Relaxed crystal structures

Sc6AsS4 (Cmcm), relaxed in r2SCAN:
{"group": "Cmcm", "cell": {"a": 3.679, "b": 12.028, "c": 18.447}, "sites": [["Sc", "4a", 0, 0, 0], ["Sc", "4c", 0, 0.1657, 0.25], ["Sc", "8f", 0, 0.2725, 0.5928], ["Sc", "8f", 0, 0.4486, 0.165], ["As", "4c", 0, 0.8281, 0.25], ["S", "8f", 0, 0.0857, 0.1258], ["S", "8f", 0, 0.3592, 0.0398]]}

SiAsS (P-1), relaxed in r2SCAN:
{"group": "P-1", "cell": {"a": 4.455, "b": 5.862, "c": 6.317, "alpha": 66.83, "beta": 79.14, "gamma": 89.92}, "sites": [["Si", "2i", 0.0003, 0.2608, 0.499], ["As", "2i", 0.393, 0.0757, 0.3189], ["S", "2i", 0.1292, 0.3958, 0.7434]]}

SiAsS (P-1), relaxed in r2SCANh:
{"group": "P-1", "cell": {"a": 4.449, "b": 5.849, "c": 6.338, "alpha": 66.67, "beta": 79.19, "gamma": 89.99}, "sites": [["Si", "2i", 0.0002, 0.2606, 0.4994], ["As", "2i", 0.3925, 0.0767, 0.3204], ["S", "2i", 0.1289, 0.3954, 0.7428]]}

Bi3AsS3 (P21/m), relaxed in r2SCAN:
{"group": "P2_1/m", "cell": {"a": 8.304, "b": 4.129, "c": 11.635, "beta": 100.1}, "sites": [["Bi", "2e", 0.0964, 0.25, 0.3512], ["Bi", "2e", 0.6048, 0.25, 0.35], ["Bi", "2e", 0.7258, 0.25, 0.8957], ["As", "2e", 0.6681, 0.25, 0.6462], ["S", "2e", 0.049, 0.25, 0.1243], ["S", "2e", 0.1738, 0.25, 0.627], ["S", "2e", 0.5199, 0.25, 0.1276]]}

NaAsS2 (P21/c), relaxed in r2SCAN:
{"group": "P2_1/c", "cell": {"a": 5.841, "b": 11.533, "c": 5.598, "beta": 90.17}, "sites": [["Na", "4e", -0.0047, 0.1247, 0.2586], ["As", "4e", 0.438, 0.1444, 0.7415], ["S", "4e", 0.0674, 0.1259, 0.7595], ["S", "4e", 0.4983, 0.6606, 0.1705]]}

InAsS4 (I-4), relaxed in r2SCAN:
{"group": "I-4", "cell": {"a": 5.844, "c": 9.286}, "sites": [["In", "2a", 0, 0, 0], ["As", "2c", 0, 0.5, 0.25], ["S", "8g", 0.2082, 0.262, 0.374]]}
